Relaxed point defects in B2Si2O7 (P321)

Each is one defect in a periodic cell, named by the atoms that it adds and removes. Nearby atoms may have rearranged, and its site needn't be the most stable one. Unless it was free, the lattice is the bulk crystal's, which may come from another functional.

One interstitial F atom (B18FO63Si18, charge +1, atomic moments summing to 1.8 μB), loosely relaxed in r2SCAN:
100
Lattice="7.9895 0 -9.1878 -3.9947 6.9191 -9.1878 3.9947 6.9191 9.1878" pbc="T T T"
Si 3.986 6.847 -15.38
O 3.95 6.918 -13.781
Si 3.996 6.922 -12.168
O 5.418 6.344 -11.667
O 2.792 5.986 -11.615
O 6.891 8.185 -11.645
O 3.789 8.427 -11.621
B 6.714 2.349 -11.487
B -1.339 6.873 -11.464
B 2.731 9.271 -11.459
B 2.597 4.656 -11.371
B 6.652 6.869 -11.397
B 6.617 11.589 -11.433
O 6.875 3.56 -10.885
O -0.349 6.12 -10.906
O 5.475 11.113 -10.862
O 8.039 4.573 -8.759
O -0.163 4.718 -8.705
O 4.004 11.504 -8.733
Si 4.055 2.244 -8.093
Si -0.016 9.238 -8.134
Si 8.005 9.208 -7.982
O -0.449 7.714 -7.694
O 5.533 2.679 -7.605
O 2.982 3.331 -7.558
O 7.68 7.691 -7.537
O 1.459 9.48 -7.532
O 6.854 10.194 -7.413
Si 8.027 4.575 -7.152
Si 0.033 4.611 -7.121
Si 3.983 11.51 -7.128
B 6.669 2.217 -7.018
B 2.821 4.548 -6.987
B 6.7 6.943 -6.956
B 2.626 9.095 -6.932
B 6.698 11.433 -6.887
O 6.853 0.874 -6.844
O 1.544 4.954 -6.69
O 3.871 5.363 -6.728
O -2.523 7.355 -6.67
O 5.461 7.471 -6.745
O 2.844 7.778 -6.712
O 7.783 12.248 -6.697
O 7.64 3.09 -6.62
O 6.951 5.648 -6.6
O 3.543 10.042 -6.59
B -1.098 7.189 -6.491
O 5.451 11.873 -6.545
O -0.834 5.77 -6.337
Si 4.076 6.871 -6.166
F -0.629 7.861 -5.368
O 4.083 6.868 -4.571
Si 4.011 6.917 -2.972
O 2.933 1.236 -2.663
O 5.479 1.958 -2.672
O 3.574 3.797 -2.706
O 6.931 8.107 -2.671
O 9.458 8.879 -2.697
O 1.472 8.841 -2.559
O -0.377 10.716 -2.581
O 7.522 10.672 -2.6
O -0.211 1.524 -2.492
O 10.776 6.004 -2.466
O 3.798 8.443 -2.472
O 2.779 6.006 -2.444
O 5.393 6.341 -2.352
O 1.407 13.282 -2.44
B 2.595 4.665 -2.301
Si 3.996 2.339 -2.151
B 6.652 6.841 -2.23
B 2.732 9.257 -2.241
Si 7.985 9.198 -2.11
Si 0.014 9.26 -1.994
O 6.897 3.571 -1.694
O 1.455 4.173 -1.744
O -0.362 6.092 -1.667
O 7.641 6.103 -1.655
O 2.917 10.488 -1.681
O 5.478 11.158 -1.512
Si 0.006 4.6 -1.173
Si 8.005 4.614 -1.149
Si 3.962 11.576 -1.125
O 4 2.373 -0.534
O 8.011 9.142 -0.503
O 0.064 9.32 -0.386
O 2.923 3.356 1.659
O 7.678 7.705 1.675
O 1.444 9.672 1.803
B 2.754 4.586 2.229
B 6.674 6.972 2.234
B 2.619 9.19 2.286
O 3.819 5.414 2.392
O 5.435 7.505 2.412
O 2.827 7.856 2.427
O 1.502 4.972 2.604
O 6.913 5.677 2.606
O 3.605 10.082 2.621
Si 4.03 6.916 2.97
O 4.029 6.896 4.567
Si 3.997 6.927 6.166

One interstitial F atom (B18FO63Si18, atomic moments summing to 0.9 μB), loosely relaxed in r2SCAN:
100
Lattice="7.9895 0 -9.1878 -3.9947 6.9191 -9.1878 3.9947 6.9191 9.1878" pbc="T T T"
Si 3.964 6.884 -15.376
O 3.865 6.894 -13.778
Si 3.992 6.914 -12.17
O 5.434 6.349 -11.716
O 2.813 5.985 -11.564
O 6.896 8.198 -11.649
O 3.805 8.426 -11.626
B 6.727 2.339 -11.48
B 2.743 9.264 -11.466
B 2.622 4.646 -11.381
B -1.314 6.852 -11.397
B 6.663 6.877 -11.431
B 6.628 11.592 -11.409
O 6.884 3.56 -10.897
O -0.324 6.089 -10.859
O 5.481 11.12 -10.845
O 8.03 4.594 -8.779
O -0.065 4.589 -8.708
O 3.983 11.497 -8.734
Si 4.019 2.271 -8.077
Si -0.037 9.228 -8.097
Si 8.04 9.221 -7.992
O -0.609 7.737 -7.716
O 5.486 2.715 -7.562
O 2.921 3.33 -7.557
O 7.668 7.715 -7.538
O 6.892 10.234 -7.47
O 1.406 9.526 -7.45
Si 8.01 4.598 -7.171
Si 0.011 4.622 -7.097
Si 3.986 11.497 -7.126
B 6.638 2.249 -7.012
B 2.765 4.561 -6.993
B 6.678 6.965 -6.979
O 6.83 0.906 -6.854
B 2.591 9.116 -6.919
B 6.72 11.47 -6.936
O 3.846 5.369 -6.789
O 5.433 7.481 -6.786
O 2.82 7.789 -6.75
O 7.789 12.307 -6.764
O 7.616 3.122 -6.632
O 1.524 4.992 -6.641
O 6.93 5.669 -6.624
O 3.544 10.037 -6.58
O 5.465 11.875 -6.576
O -0.988 5.71 -6.483
B -1.125 7.128 -6.479
O -2.544 7.512 -6.495
Si 4.043 6.871 -6.214
F -0.537 7.731 -5.361
O 4.068 6.863 -4.615
Si 4.015 6.908 -3.016
O 5.491 1.942 -2.672
O 3.591 3.774 -2.688
O 6.933 8.123 -2.651
O 9.472 8.849 -2.669
O 2.953 1.216 -2.598
O 1.48 8.838 -2.606
O -0.367 10.722 -2.561
O 7.577 10.685 -2.605
O -0.191 1.523 -2.486
O 2.796 5.988 -2.472
O 3.803 8.428 -2.499
O 10.792 6.009 -2.434
O 5.405 6.337 -2.407
O 1.422 13.275 -2.364
B 2.611 4.65 -2.307
B 2.74 9.25 -2.274
B 6.656 6.846 -2.243
Si 4.021 2.326 -2.109
Si 8.001 9.206 -2.097
Si 0.036 9.255 -2.005
O 6.906 3.572 -1.716
O 1.464 4.171 -1.75
O -0.352 6.093 -1.705
O 7.638 6.104 -1.658
O 2.921 10.477 -1.711
O 5.488 11.105 -1.591
Si 0.012 4.607 -1.194
Si 8.002 4.615 -1.149
Si 3.997 11.524 -1.118
O 4.069 2.38 -0.501
O 8.018 9.165 -0.49
O 0.131 9.296 -0.398
O 2.882 3.381 1.617
O 7.664 7.714 1.667
O 1.472 9.661 1.817
B 2.732 4.593 2.222
B 6.674 6.968 2.234
B 2.642 9.19 2.33
O 3.805 5.405 2.424
O 5.429 7.486 2.415
O 2.823 7.85 2.505
O 1.481 4.995 2.595
O 6.932 5.68 2.613
O 3.636 10.065 2.661
Si 4.036 6.902 3.006
O 4.091 6.858 4.605
Si 4.028 6.916 6.203

One interstitial F atom (B48FO168Si48, charge -1), loosely relaxed in r2SCAN:
265
Lattice="-7.9895 -13.8382 0 -15.979 0 0 0 0 -18.3756" pbc="T T T"
O -15.969 -9.223 -17.912
O -7.974 -9.205 -17.924
O -11.963 -2.318 -17.893
O -3.983 -2.301 -17.915
Si -19.978 -11.581 -17.226
Si -11.98 -11.535 -17.236
Si -15.972 -4.605 -17.215
Si -7.986 -4.62 -17.236
O -20.365 -13.055 -16.806
O -12.339 -13.019 -16.707
O -18.515 -11.087 -16.688
O -10.515 -11.103 -16.73
O -21.07 -10.482 -16.725
O -13.084 -10.482 -16.702
O -16.331 -6.094 -16.692
O -8.339 -6.104 -16.704
O -14.504 -4.188 -16.705
O -6.513 -4.194 -16.723
O -17.084 -3.566 -16.684
O -9.083 -3.571 -16.709
Si -15.978 -9.236 -16.3
Si -7.971 -9.237 -16.31
Si -12.012 -2.257 -16.269
Si -3.982 -2.306 -16.302
B -9.363 -11.59 -16.164
B -13.32 -13.774 -16.137
B -17.381 -11.572 -16.135
B -21.226 -9.277 -16.139
B -13.249 -9.255 -16.131
B -17.309 -6.851 -16.124
B -9.314 -6.863 -16.129
B -5.372 -4.659 -16.141
B -13.348 -4.64 -16.133
B -17.234 -2.324 -16.124
B -9.264 -2.338 -16.143
O -14.567 -13.265 -15.958
O -17.176 -12.91 -15.975
O -9.188 -12.92 -16.001
O -16.178 -1.505 -15.958
O -8.183 -1.515 -15.972
O -22.551 -13.234 -15.867
O -20.165 -8.435 -15.937
O -12.184 -8.428 -15.945
O -10.563 -6.353 -15.936
O -18.559 -6.345 -15.932
O -13.176 -5.987 -15.942
O -5.189 -5.994 -15.947
O -16.386 -10.698 -15.752
O -8.4 -10.697 -15.777
O -14.5 -8.852 -15.754
O -6.499 -8.852 -15.762
O -17.035 -8.138 -15.752
O -9.038 -8.146 -15.757
O -12.37 -3.777 -15.768
O -4.4 -3.776 -15.763
O -10.495 -1.933 -15.757
O -5.056 -1.222 -15.759
B -21.153 -13.612 -15.7
O -2.516 -1.93 -15.747
O -13.047 -1.228 -15.677
Si -23.934 -13.824 -15.402
Si -19.969 -6.931 -15.386
Si -11.978 -6.918 -15.387
Si -7.995 -0.006 -15.414
F -20.67 -13.095 -14.467
O -11.976 -6.93 -13.78
O -3.996 -6.916 -13.779
O -7.986 -0.004 -13.807
O -0.167 -0.033 -13.792
Si -11.99 -6.923 -12.183
Si -4.004 -6.916 -12.182
Si -8.002 -0.002 -12.211
Si -0.024 -0.01 -12.211
O -13.059 -12.617 -11.801
O -18.524 -11.931 -11.752
O -10.516 -11.913 -11.791
O -12.397 -10.066 -11.797
O -20.364 -10.04 -11.757
O -17.054 -5.707 -11.805
O -9.064 -5.708 -11.799
O -14.515 -5.001 -11.797
O -6.521 -4.999 -11.798
O -16.4 -3.151 -11.792
O -8.403 -3.155 -11.813
O -21.105 -12.567 -11.654
O -14.572 -0.583 -11.712
O -16.199 -12.334 -11.644
O -8.199 -12.343 -11.615
O -13.198 -7.851 -11.623
O -5.213 -7.835 -11.616
O -18.58 -7.496 -11.607
O -10.589 -7.5 -11.602
O -12.197 -5.416 -11.623
O -4.203 -5.407 -11.619
O -9.199 -0.938 -11.648
O -6.594 -0.576 -11.638
B -9.386 -2.271 -11.457
O -1.195 -0.93 -11.547
B -13.346 -0.053 -11.454
B -17.268 -11.518 -11.424
B -9.257 -11.517 -11.425
B -13.377 -9.187 -11.431
B -5.379 -9.173 -11.415
B -17.33 -6.992 -11.427
B -9.339 -6.994 -11.421
B -13.263 -4.59 -11.432
B -5.271 -4.587 -11.426
B -1.39 -2.264 -11.405
B -5.348 -0.068 -11.441
Si -15.991 -4.617 -11.255
Si -7.998 -4.618 -11.256
Si -19.985 -11.512 -11.196
Si -11.989 -11.534 -11.249
O -17.085 -10.29 -10.852
O -14.521 -9.657 -10.859
O -16.352 -7.75 -10.854
O -13.098 -3.37 -10.851
O -10.53 -2.742 -10.887
O -2.544 -2.744 -10.853
O -12.358 -0.829 -10.91
O -4.371 -0.826 -10.866
O -9.091 -10.29 -10.845
O -6.524 -9.646 -10.846
O -8.36 -7.748 -10.847
O -5.112 -3.363 -10.846
Si -11.993 -2.296 -10.365
Si -15.986 -9.233 -10.329
Si -7.991 -9.231 -10.322
Si -4.005 -2.305 -10.331
O -19.928 -11.452 -9.583
O -12.003 -11.535 -9.637
O -15.999 -4.631 -9.643
O -8.002 -4.615 -9.645
O -11.975 -2.274 -8.757
O -15.976 -9.228 -8.724
O -7.984 -9.218 -8.717
O -4.005 -2.291 -8.726
Si -19.968 -11.509 -7.991
Si -11.985 -11.531 -8.038
Si -15.983 -4.611 -8.045
Si -7.991 -4.609 -8.046
O -20.327 -13.005 -7.497
O -12.344 -13.01 -7.497
O -10.519 -11.104 -7.512
O -13.084 -10.474 -7.5
O -16.336 -6.09 -7.498
O -8.347 -6.09 -7.508
O -14.516 -4.177 -7.526
O -6.523 -4.18 -7.521
O -17.083 -3.555 -7.512
O -9.091 -3.553 -7.512
O -18.519 -11.079 -7.419
O -21.091 -10.483 -7.445
Si -11.982 -2.293 -7.152
Si -15.972 -9.222 -7.117
Si -7.994 -9.217 -7.112
Si -3.996 -2.299 -7.121
B -13.367 -4.645 -6.963
B -21.313 -13.764 -6.944
B -13.323 -13.766 -6.927
B -17.361 -11.56 -6.893
B -9.376 -11.569 -6.93
B -21.253 -9.245 -6.905
B -13.248 -9.243 -6.941
B -17.318 -6.85 -6.938
B -9.331 -6.842 -6.941
B -5.381 -4.648 -6.945
B -17.247 -2.328 -6.942
B -9.259 -2.324 -6.948
O -22.561 -13.254 -6.753
O -12.182 -8.416 -6.758
O -18.568 -6.341 -6.756
O -10.578 -6.328 -6.757
O -13.187 -5.98 -6.762
O -8.192 -1.5 -6.751
O -14.571 -13.257 -6.737
O -17.18 -12.898 -6.715
O -9.193 -12.902 -6.727
O -20.185 -8.419 -6.728
O -5.197 -5.982 -6.749
O -16.183 -1.502 -6.749
O -16.363 -10.687 -6.552
O -8.402 -10.683 -6.56
O -14.498 -8.829 -6.574
O -6.527 -8.825 -6.551
O -17.045 -8.138 -6.57
O -9.065 -8.13 -6.568
O -12.382 -3.767 -6.61
O -4.403 -3.767 -6.572
O -10.511 -1.912 -6.59
O -2.521 -1.921 -6.573
O -13.057 -1.22 -6.592
O -5.06 -1.215 -6.557
Si -23.962 -13.835 -6.181
Si -11.984 -6.907 -6.195
Si -3.994 -6.91 -6.18
Si -7.987 0.001 -6.173
O -11.989 -6.908 -4.596
O -3.986 -6.893 -4.582
O -15.96 -0.006 -4.583
O -7.977 -0.018 -4.575
Si -23.951 -13.834 -2.978
Si -19.969 -6.915 -2.977
Si -11.982 -6.91 -2.991
Si -7.99 -0.003 -2.97
O -21.03 -12.612 -2.582
O -13.047 -12.623 -2.632
O -18.491 -11.895 -2.645
O -10.51 -11.908 -2.611
O -20.386 -10.063 -2.648
O -12.394 -10.064 -2.626
O -17.039 -5.696 -2.611
O -9.049 -5.701 -2.632
O -14.497 -4.991 -2.596
O -6.511 -4.981 -2.62
O -16.38 -3.144 -2.609
O -8.403 -3.144 -2.614
O -16.178 -12.329 -2.429
O -8.193 -12.323 -2.439
O -13.181 -7.846 -2.433
O -5.195 -7.848 -2.433
O -18.56 -7.491 -2.424
O -10.573 -7.494 -2.444
O -12.182 -5.408 -2.426
O -4.197 -5.41 -2.411
O -9.193 -0.93 -2.412
O -1.195 -0.927 -2.436
O -14.561 -0.569 -2.412
O -6.58 -0.577 -2.412
B -17.246 -11.497 -2.251
B -5.378 -9.189 -2.257
B -9.322 -6.987 -2.254
B -9.258 -11.499 -2.239
B -13.367 -9.182 -2.243
B -17.31 -6.982 -2.235
B -13.245 -4.575 -2.224
B -5.262 -4.578 -2.234
B -9.384 -2.267 -2.228
B -1.378 -2.262 -2.24
B -13.309 -0.062 -2.209
B -5.33 -0.067 -2.24
Si -19.958 -11.516 -2.054
Si -11.989 -11.532 -2.069
Si -7.99 -4.612 -2.068
Si -15.973 -4.61 -2.049
O -17.073 -10.271 -1.682
O -9.094 -10.273 -1.671
O -6.527 -9.657 -1.694
O -14.509 -9.649 -1.668
O -16.331 -7.74 -1.669
O -8.343 -7.744 -1.689
O -13.082 -3.353 -1.658
O -5.094 -3.35 -1.67
O -10.524 -2.741 -1.666
O -2.527 -2.731 -1.679
O -12.328 -0.827 -1.667
O -4.346 -0.819 -1.673
Si -15.974 -9.224 -1.134
Si -7.981 -9.223 -1.145
Si -11.98 -2.3 -1.102
Si -3.987 -2.3 -1.136
O -19.906 -11.457 -0.465
O -12.013 -11.534 -0.465
O -7.993 -4.633 -0.465
O -15.993 -4.615 -0.446
